Relaxed structures from a DFT study of interstitial Mo in GaAlAs2 (P-4m2)

They can include metastable forms and reference structures, such as a clean host or a free molecule. Learned potentials proposed many of the starting structures, and made any amorphous part.

A periodic cell (Al24As48Ga24Mo, charge +3, atomic moments summing to 2.4 μB), relaxed in r2SCAN:
97
Lattice="8.0284 0 -11.3381 4.0142 12.0426 -5.6691 8.0284 4.0142 11.3381" pbc="T T T"
Al 10.017 10.059 -14.148
As 10.033 8.039 -12.763
As 14.057 12.043 -12.807
As 10.001 12.045 -12.744
Ga 8.055 4.048 -11.375
Ga 11.996 12.043 -11.351
Ga 12.004 8.013 -11.313
As 8.06 1.993 -9.918
As 8.034 6.018 -9.917
As 12.044 6.005 -9.897
As 8.027 10.038 -9.913
As 12.069 10.037 -9.932
As 16.035 14.038 -9.932
Al 6.004 1.988 -8.481
Al 10.03 6.062 -8.508
Al 10.047 10.013 -8.541
Al 14.059 10.033 -8.491
Al 14.05 14.05 -8.491
Al 10.035 2.185 -8.371
As 10.174 12.045 -7.159
As 6.022 4.01 -7.098
As 6.025 8.007 -7.114
As 14.056 8.028 -7.086
As 10.037 8.055 -7.077
As 6.024 12.044 -7.074
As 14.072 12.043 -7.09
As 10.038 4.127 -6.999
Ga 8.231 12.043 -5.801
Ga 8.005 8.007 -5.699
Ga 12.055 8.03 -5.674
Ga 16.064 12.035 -5.662
Ga 7.988 4.034 -5.643
Ga 12.089 4.024 -5.633
Ga 12.115 12.041 -5.624
As 8.05 2.006 -4.266
As 4.046 10.047 -4.251
Mo 6.021 12.046 -4.284
As 4.01 2.014 -4.248
As 4.014 6.023 -4.247
As 8.024 6.041 -4.227
As 12.041 6.037 -4.244
As 12.038 10.024 -4.243
As 16.038 10.036 -4.248
As 8.001 10.055 -4.237
As 16.065 14.041 -4.248
As 12.039 14.059 -4.244
Al 6.029 2.034 -2.872
Al 14.053 6.066 -2.862
Al 18.048 10.066 -2.862
Al 6.011 5.987 -2.837
Al 10.041 6.023 -2.828
Al 14.048 10.034 -2.821
Al 10.061 10.056 -2.8
Al 10.059 14.034 -2.802
Al 14.054 14.053 -2.83
Al 6.018 9.859 -2.703
As 2.008 4.041 -1.452
As 13.918 4.013 -1.506
As 6.019 3.992 -1.407
As 10.021 4.018 -1.422
As 10.031 8.03 -1.427
As 14.054 8.026 -1.405
As 10.073 12.047 -1.401
As 14.05 12.047 -1.43
As 6.03 7.92 -1.326
Ga 15.857 4.01 -0.139
Ga 3.986 4.042 -0.033
Ga 8.029 4.02 0.007
Ga 11.988 4.015 0.036
Ga 8.077 8.017 0.049
Ga 12.039 8.043 -0.003
Ga 8.082 12.034 -0.003
Ga 12.083 12.043 0.024
Ga 16.04 12.045 -0.009
As 3.987 1.993 1.429
As 8.048 6.009 1.442
As 12.055 6.036 1.414
As 8.025 10.043 1.424
As 12.034 10.035 1.423
As 12.045 14.064 1.422
Al 6.036 6.029 2.84
Al 10.056 6.021 2.846
Al 10.04 10.045 2.841
Al 14.043 10.013 2.81
Al 10.028 14.006 2.797
Al 14.048 14.012 2.824
As 6.018 4.017 4.24
As 10.032 4.013 4.243
As 10.025 8.034 4.237
As 10.04 12.052 4.259
Ga 12.023 8.034 5.649
Ga 12.066 12.006 5.632
Ga 8.032 4.014 5.655
Ga 12.005 4.017 5.684
Ga 8.034 8.035 5.669
As 8.028 6.015 7.081
Al 10.029 6.062 8.487

A periodic cell (Al12As24Ga12Mo, charge +3, net moment 3 μB), relaxed in HSE06:
49
Lattice="-4.0142 -8.0284 -5.6691 4.0142 -8.0284 5.6691 -8.0284 4.0142 5.6691" pbc="T T T"
Al -6.009 -6.114 -2.859
Al -1.999 -10.236 -2.682
Al -1.965 -5.849 -2.695
As -2.004 -8.031 -1.494
As -5.876 -4.043 -1.55
As -6.053 -8.046 -1.402
As -2.005 -12.196 -1.332
As -1.981 -3.893 -1.34
Ga -7.824 -4.062 -0.18
Ga -4.053 -8.061 -0.019
Ga -4.003 -4.034 0.05
As 0.081 -14.106 1.424
As -4.015 -10.056 1.402
As -0.01 -10.05 1.373
As -4.021 -6.065 1.395
As -8.083 -6.021 1.409
As -0.036 -6.047 1.39
Mo -10.025 -4.033 1.387
As -8.057 -2.073 1.383
As -4.018 -2.022 1.425
As 0.041 -1.973 1.439
Al -6.01 -10.029 2.823
Al -2.007 -10.01 2.786
Al -2.027 -6.051 2.828
Al -6.018 -6.01 2.819
Al -6.018 -2.075 2.841
Al -2.026 -2.004 2.867
As -2.032 -8.053 4.24
As -6.026 -8.03 4.198
As 1.855 -8.042 4.16
As -5.984 -4.047 4.243
As -1.994 -4.038 4.213
As -6.034 -0.051 4.217
As -6.039 -12.07 4.257
Ga 3.811 -8.053 5.507
Ga -4.047 -8.029 5.626
Ga -7.977 -4.029 5.626
Ga -4.064 -0.054 5.649
Ga -7.964 -8.045 5.652
Ga -0.073 -8.043 5.699
Ga -3.973 -4.041 5.657
Ga -0.045 -4.038 5.688
Ga -7.965 -0.016 5.682
As -3.985 -6.047 7.08
As 0.007 -6.035 7.096
As -3.999 -2.039 7.086
Al -6.017 -6.029 8.427
Al -6.034 -2.026 8.43
Al -1.994 -6.083 8.506

A periodic cell (Al12As24Ga12Mo, charge +2, net moment 2 μB), relaxed in HSE06:
49
Lattice="-4.0142 -8.0284 -5.6691 4.0142 -8.0284 5.6691 -8.0284 4.0142 5.6691" pbc="T T T"
Al -5.991 -6.114 -2.865
Al -2.045 -10.16 -2.696
Al -1.937 -5.924 -2.711
As -5.892 -4.049 -1.538
As -1.993 -12.153 -1.363
As -6.053 -8.049 -1.402
As -2.009 -8.026 -1.437
As -1.99 -3.94 -1.371
Ga -7.852 -4.026 -0.17
Ga -4.05 -8.063 -0.009
Ga -3.999 -4.042 0.04
As 0.083 -14.12 1.411
As -4.015 -10.064 1.407
As 0 -10.059 1.377
As -4.029 -6.062 1.41
As -8.094 -6.002 1.404
As -0.024 -6.039 1.397
Mo -10.039 -4.026 1.388
As -8.041 -2.048 1.372
As -4.02 -2.03 1.427
As 0.01 -2.009 1.443
Al -6.009 -10.035 2.827
Al -1.998 -10.024 2.787
Al -6.041 -6.001 2.818
Al -2.02 -6.046 2.826
Al -6.031 -2.056 2.835
Al -2.025 -2.013 2.868
As -6.029 -12.064 4.245
As -2.017 -8.053 4.23
As -6.027 -8.026 4.195
As 1.886 -8.046 4.162
As -5.995 -4.034 4.243
As -2.001 -4.041 4.228
As -6.034 -0.036 4.218
Ga 3.846 -8.105 5.522
Ga -4.036 -8.035 5.616
Ga -7.986 -4.026 5.643
Ga -7.97 -8.061 5.654
Ga -0.052 -8.052 5.69
Ga -3.987 -4.039 5.664
Ga -0.023 -4.045 5.679
Ga -7.985 -0.011 5.67
Ga -4.064 -0.028 5.658
As -3.988 -6.054 7.075
As 0.013 -6.043 7.093
As -4 -2.027 7.083
Al -6.015 -6.043 8.438
Al -6.027 -2.014 8.444
Al -1.996 -6.066 8.504

A periodic cell (Al12As24Ga12Mo, charge +1, net moment 1 μB), relaxed in HSE06:
49
Lattice="-4.0142 -8.0284 -5.6691 4.0142 -8.0284 5.6691 -8.0284 4.0142 5.6691" pbc="T T T"
Al -6.005 -6.103 -2.868
Al -2.038 -10.156 -2.763
As -2 -8.031 -1.472
As -5.931 -4.051 -1.512
As -1.991 -12.127 -1.373
As -6.049 -8.055 -1.413
As -1.99 -3.975 -1.385
Ga -7.871 -4.011 -0.096
Ga -4.026 -8.066 -0.038
Ga -3.999 -4.042 0.023
As 0.053 -14.084 1.417
As -4.015 -10.057 1.405
As 0 -10.043 1.385
As -4.019 -6.066 1.399
As -0.009 -6.051 1.398
As -8.075 -6.034 1.412
Mo -10.038 -4.03 1.35
As -8.026 -2.003 1.384
As -4.018 -2.035 1.427
As 0 -2.042 1.439
Al -6.003 -10.051 2.843
Al -2.002 -10.03 2.798
Al -6.035 -6.012 2.804
Al -2.012 -6.046 2.817
Al -6.029 -2.048 2.827
Al -2.017 -2.019 2.853
Al -9.981 -1.921 2.885
As -6.026 -8.027 4.201
As -2.018 -8.046 4.23
As 1.912 -8.049 4.187
As -5.994 -4.035 4.231
As -2.005 -4.042 4.229
As -6.026 -0.037 4.224
As -6.036 -12.07 4.257
Ga 3.853 -8.093 5.593
Ga -4.036 -8.025 5.627
Ga -7.998 -4.027 5.628
Ga -7.977 -8.05 5.667
Ga -0.047 -8.055 5.687
Ga -3.994 -4.036 5.669
Ga -0.016 -4.043 5.674
Ga -7.991 -0.021 5.671
Ga -4.054 -0.029 5.667
As -3.999 -6.045 7.082
As -0.006 -6.045 7.093
As -3.994 -2.031 7.09
Al -2.007 -6.056 8.517
Al -6.02 -6.048 8.462
Al -6.019 -2.016 8.465

A periodic cell (Al12As24Ga12Mo), relaxed in HSE06:
49
Lattice="-4.0142 -8.0284 -5.6691 4.0142 -8.0284 5.6691 -8.0284 4.0142 5.6691" pbc="T T T"
Al -2.006 -10.113 -2.767
Al -6 -6.057 -2.842
Al -1.986 -5.931 -2.777
As -1.992 -8.01 -1.456
As -5.967 -4.024 -1.455
As -2.002 -12.086 -1.369
As -6.037 -8.034 -1.418
As -1.989 -3.968 -1.365
Ga -7.952 -4.016 -0.087
Ga -4.009 -8.035 -0.034
Ga -4 -4.017 0.042
As -4.015 -10.023 1.418
As 0.004 -10.028 1.41
As -8.065 -6.05 1.436
As -4.021 -6.044 1.423
As 0 -6.029 1.412
Mo -10.035 -4.011 1.363
As -8.045 -1.984 1.42
As -4.018 -2.01 1.449
As 0.039 -14.025 1.454
As 0.017 -2.017 1.458
Al -6.02 -10.03 2.834
Al -2.005 -10.02 2.823
Al -6.044 -6.008 2.821
Al -2.005 -6.024 2.832
Al -6.046 -2.026 2.837
Al -1.994 -2.001 2.852
As -6.046 -12.051 4.187
As -6.029 -8.02 4.217
As -2.015 -8.027 4.246
As 1.954 -8.029 4.218
As -6.004 -4.02 4.242
As -2.006 -4.019 4.245
As -6.027 -0.013 4.23
Ga -4.043 -8.034 5.648
Ga 3.929 -8.031 5.606
Ga -8.01 -4.013 5.648
Ga -7.993 -8.037 5.678
Ga -0.024 -8.04 5.688
Ga -4.002 -4.022 5.68
Ga -0.012 -4.02 5.693
Ga -7.989 0.016 5.694
Ga -4.043 0.003 5.66
As -4.006 -6.039 7.081
As 0.004 -6.036 7.099
As -4.008 -2.003 7.079
Al -6.013 -6.033 8.488
Al -2.004 -6.041 8.504
Al -6.015 -1.995 8.487

A periodic cell (Al12As24Ga12Mo, charge -1, net moment 1 μB), relaxed in HSE06:
49
Lattice="-4.0142 -8.0284 -5.6691 4.0142 -8.0284 5.6691 -8.0284 4.0142 5.6691" pbc="T T T"
Al -5.988 -6.068 -2.836
Al -1.992 -5.973 -2.763
Al -2.008 -10.079 -2.748
As -5.961 -4.023 -1.456
As -2.003 -12.075 -1.369
As -6.007 -8.031 -1.39
As -1.988 -8.017 -1.437
As -1.987 -3.987 -1.367
Ga -7.952 -4.017 -0.105
Ga -3.966 -8.024 0.021
Ga -0.014 -8.019 0.034
Ga -3.998 -4.003 0.05
Mo -10.032 -4.018 1.318
As 0.009 -10.056 1.421
As -4.022 -10.047 1.416
As -8.076 -6.048 1.435
As -4.036 -6.004 1.444
As 0.001 -5.991 1.428
As -8.055 -1.989 1.416
As 0.043 -14.034 1.451
As -4.015 -2.006 1.458
As 0.019 -2.005 1.461
Al -6.032 -10.055 2.806
Al -2.01 -10.026 2.819
Al -6.065 -5.989 2.832
Al -2.01 -6.013 2.836
Al -6.058 -2.031 2.838
Al -1.982 -1.988 2.865
As -6.034 -12.052 4.155
As -6.035 -8.034 4.195
As -2.006 -8.028 4.238
As 1.967 -8.036 4.192
As -6.03 -0.001 4.213
As -6.038 -4.013 4.271
As -2.007 -4.017 4.253
Ga -4.046 -8.052 5.633
Ga 3.94 -8.032 5.585
Ga -4.042 0.017 5.648
Ga -7.99 -8.049 5.677
Ga -0.003 -8.049 5.683
Ga -4.015 -4.023 5.675
Ga -0.013 -4.035 5.701
Ga -7.986 0.035 5.695
As 0.016 -6.052 7.094
As -4.011 -6.05 7.059
As -4.023 -1.996 7.059
Al -6.006 -6.054 8.489
Al -2.005 -6.026 8.475
Al -6.015 -1.982 8.492

A periodic cell (Al12As24Ga12Mo, charge +4, net moment 2 μB), relaxed in HSE06:
49
Lattice="-4.0142 -8.0284 -5.6691 4.0142 -8.0284 5.6691 -8.0284 4.0142 5.6691" pbc="T T T"
Mo -4.008 -8.028 -2.884
Al -6.113 -5.919 -2.851
As -1.99 -12.077 -1.416
As -6 -8.024 -1.419
As -1.978 -8.022 -1.399
As -5.994 -3.994 -1.411
As -2.001 -3.975 -1.412
Ga -3.996 -12.028 -0.005
Ga -7.994 -3.989 0
Ga -4 -4.023 0
Ga -3.921 -8.03 0.173
As 0.029 -14.009 1.427
As -3.984 -10.071 1.443
As -7.943 -5.982 1.419
As -3.985 -5.987 1.44
As -7.964 -2.001 1.409
As -4.015 -2.002 1.376
As 0.053 -2.043 1.413
As 0.017 -10.048 1.465
As 0.023 -6.022 1.456
Al -5.991 -10.026 2.832
Al -9.909 -6.103 2.826
Al -2.101 -2.092 2.831
Al -5.98 -2.011 2.828
Al -9.906 -1.919 2.832
Al -1.998 -10.019 2.86
Al -5.967 -6.042 2.859
Al -1.993 -6.039 2.854
As -5.949 -12.036 4.222
As -5.93 -8.049 4.248
As -1.971 -8.029 4.247
As 2.004 -8.027 4.228
As -5.952 -4.015 4.213
As -1.967 -4.034 4.243
As -5.948 0.025 4.203
Ga -7.965 -7.837 5.515
Ga -7.977 -0.187 5.525
Ga -3.946 -8.013 5.684
Ga 0.016 -8.02 5.659
Ga -3.966 -4.038 5.658
Ga -7.8 -4.025 5.757
Ga -4.116 -0.001 5.803
As -0.004 -6.013 7.047
As -3.974 -6.017 7.078
As -3.952 -2.046 7.076
Al -5.948 -6.011 8.481
Al -1.986 -5.995 8.472
Al -5.947 -2.014 8.481
Ga -3.972 -4.023 11.156

A periodic cell (Al12As24Ga12Mo, charge -2), relaxed in HSE06:
49
Lattice="-4.0142 -8.0284 -5.6691 4.0142 -8.0284 5.6691 -8.0284 4.0142 5.6691" pbc="T T T"
Al -5.977 -6.099 -2.831
Al -1.992 -6.012 -2.765
Al -2.018 -10.037 -2.74
As -5.948 -4.022 -1.481
As -2.014 -12.065 -1.384
As -5.959 -8.028 -1.353
As -1.991 -8.011 -1.412
As -1.987 -3.999 -1.383
Ga -7.924 -4.022 -0.116
Ga -4 -3.985 0.045
Ga -3.909 -8.015 0.114
Ga -0.051 -8.014 0.096
Mo -10.032 -4.021 1.258
As 0.044 -14.042 1.441
As -4.034 -10.092 1.415
As 0.01 -10.087 1.414
As -8.088 -6.046 1.429
As -0.008 -5.952 1.425
As -8.058 -1.997 1.399
As -4.057 -5.947 1.462
As -4.012 -2.014 1.47
As 0.014 -1.994 1.451
Al -6.036 -10.081 2.808
Al -2.014 -10.02 2.807
Al -6.087 -5.961 2.843
Al -2.019 -6.012 2.834
Al -6.068 -2.053 2.841
Al -1.97 -1.963 2.881
As -6.027 -12.057 4.177
As -6.03 -8.036 4.176
As -1.983 -8.028 4.229
As 1.958 -8.038 4.169
As -2.022 -4.016 4.242
As -6.016 -0.002 4.196
As -6.079 -4.012 4.309
Ga -4.03 -8.053 5.62
Ga 3.906 -8.032 5.584
Ga -4.02 0.016 5.644
Ga -7.99 -8.063 5.658
Ga 0.016 -8.053 5.703
Ga -0.032 -4.052 5.694
Ga -4.03 -4.025 5.672
Ga -7.978 0.054 5.677
As 0.025 -6.05 7.092
As -4.004 -6.048 7.05
As -4.026 -2.005 7.054
Al -6.003 -6.061 8.481
Al -1.997 -6.01 8.474
Al -6.021 -1.978 8.487

A periodic cell (Al12As24Ga12Mo, charge +6), relaxed in HSE06:
49
Lattice="-4.0142 -8.0284 -5.6691 4.0142 -8.0284 5.6691 -8.0284 4.0142 5.6691" pbc="T T T"
Mo -4.022 -8.026 -2.858
Al -6.162 -5.873 -2.85
As -2.046 -8.024 -1.473
As -2.041 -12.09 -1.403
As -5.971 -8.005 -1.448
As -6.019 -3.98 -1.39
As -2.053 -3.964 -1.391
Ga -8.036 -3.997 -0.01
Ga -4.04 -4.013 0.024
Ga -4.006 -8.029 0.225
As 0.002 -14.077 1.438
As -4.008 -10.081 1.448
As -7.969 -5.993 1.392
As -7.982 -2.011 1.383
As -4.065 -1.987 1.386
As -0.023 -1.982 1.441
As -0.022 -10.068 1.496
As -4.021 -5.974 1.452
As -0.014 -5.997 1.485
Al -6.025 -10.029 2.83
Al -9.914 -6.151 2.816
Al -2.164 -2.14 2.84
Al -6.027 -2.028 2.838
Al -9.891 -1.872 2.819
Al -2.035 -10.006 2.876
Al -6.016 -6.074 2.868
Al -2.031 -6.039 2.868
As -5.973 -12.043 4.215
As 1.941 -8.03 4.227
As -6.009 -4.036 4.204
As -5.986 0.027 4.176
As -5.959 -8.072 4.259
As -2.011 -8.021 4.256
As -2.014 -4.046 4.276
Ga -7.997 -7.785 5.479
Ga -8.004 -0.243 5.478
Ga -3.979 -8.007 5.683
Ga -0.033 -8.019 5.66
Ga -4.026 -4.058 5.664
Ga -0.026 -3.999 5.676
Ga -4.245 -0.036 5.844
Ga -7.741 -4.025 5.863
As -0.035 -6.019 7.041
As -4.009 -6.026 7.077
As -3.979 -2.071 7.076
Al -5.969 -6.014 8.482
Al -2.022 -5.989 8.458
Al -5.968 -2.018 8.484
Ga -4.014 -4.021 11.093

A periodic cell (Al12As24Ga12Mo, charge +5, net moment 1 μB), relaxed in HSE06:
49
Lattice="-4.0142 -8.0284 -5.6691 4.0142 -8.0284 5.6691 -8.0284 4.0142 5.6691" pbc="T T T"
Mo -4.005 -8.011 -2.897
Al -6.129 -5.904 -2.846
As -2.003 -12.084 -1.419
As -5.954 -8.009 -1.42
As -2.017 -8.041 -1.424
As -5.985 -3.99 -1.403
As -2.002 -3.973 -1.397
Ga -3.999 -12.022 0.002
Ga -7.995 -3.992 -0.009
Ga -4 -4.027 0.012
Ga -3.931 -8.036 0.21
As 0.049 -14.038 1.425
As -7.937 -5.987 1.399
As -3.99 -5.984 1.45
As -7.953 -2.007 1.394
As -4.021 -1.995 1.37
As 0.026 -1.998 1.422
As -3.98 -10.082 1.458
As 0.012 -10.052 1.476
As 0.015 -6.004 1.469
Al -5.993 -10.024 2.833
Al -9.884 -6.116 2.829
Al -2.124 -2.098 2.836
Al -5.981 -2.017 2.831
Al -9.873 -1.904 2.833
Al -1.998 -10.013 2.87
Al -5.977 -6.051 2.868
Al -2.001 -6.03 2.862
As -5.939 -12.039 4.212
As -1.973 -8.021 4.248
As 1.993 -8.027 4.217
As -5.965 -4.02 4.212
As -5.937 0.027 4.19
As -5.932 -8.058 4.257
As -1.97 -4.027 4.259
Ga -7.972 -7.807 5.495
Ga -7.959 -0.211 5.504
Ga 0.012 -8.021 5.649
Ga -3.945 -8.009 5.682
Ga -3.978 -4.045 5.662
Ga -7.764 -4.015 5.804
Ga -4.134 -0.019 5.811
As 0 -6.018 7.034
As -3.971 -6.022 7.076
As -3.947 -2.056 7.074
Al -5.941 -6.015 8.477
Al -1.981 -5.994 8.462
Al -5.944 -2.016 8.471
Ga -3.974 -4.029 11.112

A periodic cell (Al12As24Ga12Mo, charge +3, net moment 3 μB), relaxed in DD-RSH-CAM:
49
Lattice="-4.0142 -8.0284 -5.6691 4.0142 -8.0284 5.6691 -8.0284 4.0142 5.6691" pbc="T T T"
Al -6.007 -6.116 -2.863
Al -2.001 -10.242 -2.676
Al -1.963 -5.844 -2.69
As -5.866 -4.044 -1.566
As -2.006 -8.031 -1.5
As -6.051 -8.045 -1.406
As -2.004 -12.203 -1.333
As -1.978 -3.885 -1.342
Ga -7.812 -4.064 -0.188
Ga -4.051 -8.064 -0.018
Ga -4.002 -4.033 0.049
As 0.085 -14.114 1.432
As -4.016 -10.059 1.412
As -0.011 -10.05 1.372
As -4.022 -6.064 1.398
As -8.086 -6.017 1.416
As -0.039 -6.047 1.396
Mo -10.024 -4.034 1.392
As -8.061 -2.077 1.385
As -4.019 -2.023 1.434
As 0.044 -1.966 1.444
Al -6.012 -10.033 2.827
Al -2.004 -10.008 2.784
Al -2.03 -6.052 2.828
Al -6.018 -6.009 2.817
Al -6.022 -2.077 2.839
Al -2.023 -2.001 2.865
As 1.843 -8.041 4.148
As -2.033 -8.053 4.236
As -6.028 -8.029 4.191
As -5.981 -4.048 4.238
As -1.995 -4.037 4.203
As -6.036 -0.052 4.211
As -6.037 -12.069 4.265
Ga 3.8 -8.052 5.501
Ga -4.049 -8.03 5.627
Ga -7.978 -4.027 5.623
Ga -4.065 -0.049 5.649
Ga -7.963 -8.052 5.654
Ga -0.076 -8.044 5.701
Ga -3.971 -4.043 5.657
Ga -0.048 -4.037 5.687
Ga -7.963 -0.012 5.686
As -3.982 -6.05 7.089
As 0.006 -6.032 7.101
As -3.997 -2.037 7.089
Al -6.02 -6.028 8.424
Al -6.034 -2.026 8.426
Al -1.992 -6.079 8.512

A periodic cell (Al12As24Ga12Mo, charge +2, net moment 2 μB), relaxed in DD-RSH-CAM:
49
Lattice="-4.0142 -8.0284 -5.6691 4.0142 -8.0284 5.6691 -8.0284 4.0142 5.6691" pbc="T T T"
Al -5.99 -6.116 -2.868
Al -2.047 -10.166 -2.691
Al -1.934 -5.919 -2.708
As -5.884 -4.051 -1.552
As -1.991 -12.159 -1.363
As -6.051 -8.048 -1.406
As -2.01 -8.026 -1.445
As -1.989 -3.934 -1.374
Ga -7.844 -4.026 -0.176
Ga -4.048 -8.066 -0.008
Ga -3.999 -4.04 0.04
As 0.087 -14.129 1.419
As -4.015 -10.066 1.416
As -0.001 -10.059 1.375
As -4.03 -6.062 1.412
As -8.097 -5.998 1.412
As -0.026 -6.038 1.403
Mo -10.038 -4.028 1.394
As -8.043 -2.051 1.375
As -4.021 -2.03 1.436
As 0.012 -2.002 1.449
Al -6.01 -10.038 2.83
Al -1.996 -10.023 2.786
Al -6.041 -6.001 2.816
Al -2.023 -6.047 2.826
Al -6.035 -2.057 2.834
Al -2.023 -2.011 2.868
As -6.028 -12.063 4.249
As -2.017 -8.053 4.225
As -6.029 -8.025 4.188
As 1.876 -8.045 4.151
As -5.993 -4.034 4.238
As -2.003 -4.04 4.22
As -6.036 -0.036 4.212
Ga 3.84 -8.106 5.516
Ga -4.038 -8.037 5.616
Ga -7.987 -4.023 5.641
Ga -7.967 -8.068 5.657
Ga -0.054 -8.053 5.692
Ga -3.986 -4.041 5.666
Ga -0.026 -4.044 5.677
Ga -7.984 -0.007 5.674
Ga -4.065 -0.022 5.658
As -3.987 -6.058 7.083
As 0.013 -6.041 7.097
As -3.998 -2.024 7.085
Al -6.018 -6.042 8.435
Al -6.026 -2.014 8.44
Al -1.995 -6.062 8.507

A periodic cell (Al12As24Ga12Mo, charge +1, net moment 1 μB), relaxed in DD-RSH-CAM:
49
Lattice="-4.0142 -8.0284 -5.6691 4.0142 -8.0284 5.6691 -8.0284 4.0142 5.6691" pbc="T T T"
Al -6.004 -6.106 -2.872
Al -2.038 -10.157 -2.76
As -2.001 -8.031 -1.476
As -5.925 -4.052 -1.526
As -1.989 -12.13 -1.376
As -6.047 -8.054 -1.417
As -1.988 -3.972 -1.389
Ga -7.863 -4.011 -0.1
Ga -4.024 -8.069 -0.035
Ga -4 -4.041 0.022
As 0.056 -14.091 1.422
As -4.016 -10.06 1.414
As 0 -10.042 1.384
As -4.02 -6.065 1.401
As -0.01 -6.051 1.404
As -8.078 -6.028 1.416
Mo -10.036 -4.031 1.359
As -8.028 -2.008 1.386
As -4.018 -2.036 1.435
As 0.002 -2.036 1.443
Al -6.004 -10.055 2.847
Al -1.999 -10.029 2.797
Al -6.035 -6.011 2.802
Al -2.014 -6.046 2.817
Al -6.032 -2.049 2.826
Al -2.014 -2.017 2.852
Al -9.98 -1.92 2.887
As -6.028 -8.027 4.194
As -2.017 -8.046 4.225
As 1.904 -8.048 4.177
As -5.992 -4.036 4.226
As -2.007 -4.041 4.221
As -6.028 -0.038 4.217
As -6.034 -12.069 4.265
Ga 3.847 -8.093 5.59
Ga -4.037 -8.026 5.627
Ga -7.999 -4.024 5.626
Ga -7.976 -8.056 5.668
Ga -0.048 -8.056 5.689
Ga -3.993 -4.039 5.67
Ga -0.018 -4.042 5.672
Ga -7.991 -0.02 5.673
Ga -4.055 -0.024 5.667
As -3.997 -6.048 7.091
As -0.007 -6.042 7.097
As -3.992 -2.029 7.093
Al -2.006 -6.052 8.522
Al -6.022 -6.048 8.459
Al -6.018 -2.016 8.462

A periodic cell (Al12As24Ga12Mo), relaxed in DD-RSH-CAM:
49
Lattice="-4.0142 -8.0284 -5.6691 4.0142 -8.0284 5.6691 -8.0284 4.0142 5.6691" pbc="T T T"
Al -2.006 -10.112 -2.765
Al -6.001 -6.06 -2.845
Al -1.985 -5.932 -2.775
As -1.993 -8.011 -1.46
As -5.964 -4.025 -1.467
As -2 -12.088 -1.373
As -6.035 -8.034 -1.421
As -1.986 -3.966 -1.37
Ga -7.947 -4.017 -0.089
Ga -4.008 -8.037 -0.032
Ga -4 -4.015 0.04
As -4.016 -10.025 1.427
As 0.004 -10.028 1.409
As -8.066 -6.042 1.44
As -4.021 -6.042 1.425
As -0.001 -6.028 1.418
Mo -10.034 -4.011 1.372
As -8.047 -1.99 1.421
As 0.04 -14.034 1.46
As -4.019 -2.012 1.457
As 0.019 -2.01 1.461
Al -6.021 -10.034 2.837
Al -2.002 -10.019 2.822
Al -6.044 -6.007 2.819
Al -2.007 -6.024 2.832
Al -6.048 -2.027 2.836
Al -1.992 -1.999 2.851
As -6.045 -12.051 4.195
As -6.031 -8.019 4.21
As -2.014 -8.027 4.241
As 1.948 -8.029 4.208
As -6.001 -4.021 4.237
As -2.008 -4.018 4.237
As -6.029 -0.013 4.223
Ga -4.043 -8.037 5.647
Ga 3.924 -8.031 5.605
Ga -8.01 -4.011 5.646
Ga -7.993 -8.043 5.68
Ga -0.025 -8.042 5.689
Ga -4.001 -4.025 5.681
Ga -0.013 -4.018 5.692
Ga -7.988 0.019 5.696
Ga -4.044 0.009 5.659
As -4.005 -6.043 7.089
As 0.003 -6.034 7.102
As -4.006 -1.999 7.081
Al -6.015 -6.034 8.486
Al -2.002 -6.037 8.508
Al -6.014 -1.994 8.485

A periodic cell (Al12As24Ga12Mo, charge -1, net moment 1 μB), relaxed in DD-RSH-CAM:
49
Lattice="-4.0142 -8.0284 -5.6691 4.0142 -8.0284 5.6691 -8.0284 4.0142 5.6691" pbc="T T T"
Al -5.991 -6.072 -2.838
Al -1.989 -5.962 -2.759
Al -2.008 -10.087 -2.744
As -5.958 -4.024 -1.471
As -2.007 -12.084 -1.374
As -6.003 -8.03 -1.395
As -1.988 -8.015 -1.447
As -1.989 -3.976 -1.373
Ga -7.943 -4.019 -0.1
Ga -3.965 -8.027 0.019
Ga -0.011 -8.018 0.03
Ga -4.002 -4.001 0.048
Mo -10.031 -4.016 1.341
As 0.005 -10.057 1.415
As -4.019 -10.048 1.42
As -8.078 -6.043 1.438
As -4.032 -6.006 1.439
As -0.006 -5.99 1.426
As -8.056 -1.993 1.416
As 0.045 -14.04 1.458
As -4.015 -2.009 1.464
As 0.022 -1.999 1.464
Al -6.028 -10.058 2.813
Al -2.007 -10.023 2.819
Al -6.061 -5.987 2.826
Al -2.013 -6.016 2.838
Al -6.058 -2.038 2.836
Al -1.982 -1.985 2.864
As -6.035 -12.05 4.178
As -6.036 -8.031 4.187
As -2.001 -8.028 4.234
As 1.96 -8.034 4.184
As -2.012 -4.016 4.242
As -6.03 -0.004 4.205
As -6.034 -4.018 4.265
Ga -4.045 -8.051 5.63
Ga 3.929 -8.031 5.592
Ga -4.04 0.019 5.647
Ga -7.992 -8.055 5.673
Ga -0.002 -8.049 5.688
Ga -4.012 -4.025 5.679
Ga -0.02 -4.035 5.699
Ga -7.987 0.039 5.692
As -4.006 -6.053 7.07
As 0.014 -6.047 7.097
As -4.019 -1.995 7.066
Al -6.011 -6.048 8.485
Al -2.001 -6.02 8.485
Al -6.018 -1.987 8.487
